Relaxed surfaces of Pt2AlLa (P63/mmc)

Miller indices refer to the conventional cell with roughly a = 4.4 Å, c = 10.0 Å. A slab's termination, or an adsorbate's site, needn't be the most stable one. Unless it was free, the lattice is the bulk crystal's, which may come from another functional.

A (0001) slab (8 Al, 8 La and 16 Pt atoms), relaxed in r2SCAN:
32
Lattice="4.3532 0 0 0 7.54 0 0 0 35.9541" pbc="T T F"
La 2.177 1.133 8.215
Pt 0 2.412 9.651
Pt 2.177 6.354 9.848
Al 2.177 3.751 10.27
Al 0 7.535 10.448
Pt 0 4.971 10.811
Pt 2.177 1.301 11.254
La 0 2.637 12.903
La 2.177 6.201 12.921
Pt 2.177 1.272 14.671
Pt 0 5.055 14.861
Al 0 0.041 15.404
Al 2.177 3.769 15.478
Pt 0 2.512 16.087
Pt 2.177 6.325 16.109
La 2.177 1.28 17.947
La 0 5.05 18.007
Pt 0 2.555 19.845
Pt 2.177 6.282 19.867
Al 0 -0.001 20.476
Al 2.177 3.811 20.55
Pt 2.177 1.285 21.093
Pt 0 5.042 21.283
La 0 2.431 23.033
La 2.177 6.407 23.051
Pt 0 5.071 24.7
Pt 2.177 1.201 25.143
Al 2.177 3.765 25.506
Al 0 7.521 25.684
Pt 0 2.584 26.106
Pt 2.177 6.182 26.303
La 0 4.903 27.739

A (0001) slab (4 Al, 4 La and 8 Pt atoms), relaxed in r2SCAN with the first 8 atoms held:
16
Lattice="4.3532 0 0 -2.1766 3.77 0 0 0 34.0744" pbc="T T F"
La 0 2.513 12.899
Pt 2.177 1.257 14.778
Al 0 0 15.438
Pt 0 2.513 16.097
La 2.177 1.257 17.977
Pt 0 2.513 19.857
Al 0 0 20.516
Pt 2.177 1.257 21.176
La 2.177 1.257 8.05
Pt 0 2.513 9.566
Al 0 0 10.396
Pt 2.177 1.257 11.016
La 0 2.513 23.102
Pt 2.177 1.257 24.948
Al 0 0 25.675
Pt 0 2.513 26.051

A (10-13) slab (20 Al, 20 La and 40 Pt atoms), relaxed in r2SCAN:
80
Lattice="8.7064 0 0 2.1766 15.2014 0 0 0 28.2349" pbc="T T F"
Al 8.705 3.36 8.092
La 2.155 6.096 9.027
La 6.552 6.096 9.025
Pt 8.707 1.076 9.096
Pt 4.353 1.303 9.156
Pt 2.155 2.998 9.19
Pt 6.55 2.997 9.191
Al 2.179 9.647 9.173
Al 6.528 9.65 9.175
Pt 4.359 11.013 9.153
Pt 8.701 11.02 9.16
La 2.18 13.199 9.254
La 6.525 13.234 9.269
Pt 4.354 8.197 9.398
Pt 8.707 8.208 9.413
Al 2.186 0.591 10.267
Al 6.521 0.59 10.267
Pt 2.179 8.165 11.281
Pt 6.528 8.166 11.28
Pt 4.351 13.415 11.345
Pt 8.708 13.409 11.341
La 8.706 3.232 11.372
La 4.355 3.275 11.398
Al 4.354 6.81 11.598
Al 8.706 6.805 11.604
Pt 4.354 0.057 11.653
Pt 8.704 0.065 11.679
La 4.356 10.314 11.897
La 8.705 10.314 11.892
Pt 2.177 5.464 11.982
Pt 6.53 5.465 11.984
Al 2.177 12.989 12.804
Al 6.53 13.005 12.803
Pt 4.353 5.387 13.807
Pt 8.707 5.362 13.793
La 2.188 0.382 13.855
La 6.519 0.381 13.855
Al 2.177 3.982 14.117
Al 6.53 3.982 14.117
Pt 2.176 10.684 14.141
Pt 6.531 10.687 14.14
Pt 4.354 12.481 14.094
Pt 8.705 12.478 14.095
Pt 4.353 2.601 14.442
Pt 8.707 2.577 14.428
La 2.165 7.582 14.38
La 6.541 7.583 14.38
Al 4.353 10.176 15.431
Al 8.707 10.16 15.432
Pt 2.177 2.499 16.253
Pt 6.53 2.499 16.251
La 2.174 12.851 16.338
La 6.531 12.85 16.343
Al 4.353 1.158 16.63
Al 8.706 1.153 16.637
Pt 4.355 7.899 16.556
Pt 8.705 7.907 16.582
La 8.705 4.688 16.837
La 4.353 4.731 16.863
Pt 2.179 9.75 16.89
Pt 6.528 9.756 16.893
Pt 4.351 14.999 16.954
Pt 8.708 14.998 16.955
Al 2.168 7.373 17.968
Al 6.539 7.373 17.967
Pt 2.176 14.968 18.837
Pt 6.529 14.957 18.822
Pt 2.198 4.965 19.045
Pt 6.509 4.966 19.044
La 8.712 9.931 18.966
La 4.35 9.966 18.98
Pt 8.707 6.66 19.079
Pt 4.353 6.887 19.139
Pt 6.535 12.145 19.075
Pt 2.171 12.151 19.082
Al 4.351 13.518 19.062
Al 8.708 13.515 19.06
La 2.198 1.867 19.208
La 6.508 1.867 19.21
Al 4.355 4.603 20.142

A (10-12) slab (8 Al, 8 La and 16 Pt atoms), relaxed in r2SCAN:
32
Lattice="4.3532 0 0 0 12.6498 0 0 0 27.5256" pbc="T T F"
Pt 0 2.105 8.059
La 0 11.796 8.778
Pt 2.177 9.564 8.98
Al 2.177 1.826 9.268
Al 0 8.245 9.288
La 0 4.704 9.668
Pt 2.177 6.861 9.79
Pt 0 1.702 10.786
Pt 2.177 12.433 10.789
Pt 0 7.129 11.611
La 2.177 9.415 11.798
Al 2.177 5.846 12.183
Al 0 12.279 12.245
La 2.177 2.349 12.804
Pt 0 4.607 12.843
Pt 2.177 11.978 13.605
Pt 0 10.242 13.921
Pt 2.177 4.963 14.682
La 0 7.221 14.722
Al 0 3.723 15.343
Al 2.177 9.94 15.28
La 0 0.154 15.727
Pt 2.177 2.441 15.915
Pt 2.177 7.867 16.74
Pt 0 9.786 16.737
Pt 0 2.709 17.735
La 2.177 4.865 17.858
Al 2.177 1.324 18.237
Al 0 7.744 18.258
Pt 0 0.005 18.545
La 2.177 10.423 18.748
Pt 2.177 7.465 19.467

A (11-24) slab (14 Al, 14 La and 28 Pt atoms), relaxed in r2SCAN:
56
Lattice="7.54 0 0 0 13.3779 0 0 0 26.4139" pbc="T T F"
Pt 5.013 0.633 8.033
Pt 2.527 7.322 8.033
Al 7.48 0.928 8.357
La 1.355 4.464 8.4
Al 0.06 7.617 8.357
La 6.185 11.153 8.4
Pt 2.367 1.491 8.686
Pt 5.173 8.179 8.686
Pt 6.371 5.698 9.48
Pt 1.169 12.386 9.48
La 4.986 2.975 9.882
Al 3.847 6.31 9.885
La 2.554 9.664 9.882
Al 3.693 12.999 9.885
Pt 6.274 0.19 10.511
Pt 1.266 6.879 10.511
Pt 2.526 4.418 11.099
Pt 5.014 11.107 11.099
La 1.281 1.57 11.511
La 6.259 8.259 11.511
Al 0.005 4.91 11.591
Al 7.535 11.598 11.591
Pt 5.032 5.378 11.978
Pt 2.508 12.067 11.978
Pt 6.268 2.963 12.776
Pt 1.272 9.652 12.776
La 5.008 0.118 13.207
Al 3.77 3.462 13.207
La 2.532 6.806 13.207
Al 3.77 10.151 13.207
Pt 1.272 3.961 13.638
Pt 6.268 10.65 13.638
Pt 2.508 1.546 14.436
Pt 5.032 8.235 14.436
Al 7.535 2.014 14.823
Al 0.005 8.703 14.823
La 6.259 5.354 14.903
La 1.281 12.043 14.903
Pt 5.014 2.506 15.315
Pt 2.526 9.195 15.315
Pt 6.274 0.045 15.903
Pt 1.266 6.734 15.903
Al 3.693 0.614 16.529
La 2.554 3.949 16.532
Al 3.847 7.303 16.529
La 4.986 10.638 16.532
Pt 1.169 1.226 16.933
Pt 6.371 7.915 16.933
Pt 5.173 5.433 17.728
Pt 2.367 12.122 17.728
La 6.185 2.46 18.014
La 1.355 9.149 18.014
Al 0.06 5.996 18.057
Al 7.48 12.685 18.057
Pt 2.527 6.291 18.38
Pt 5.013 12.98 18.38
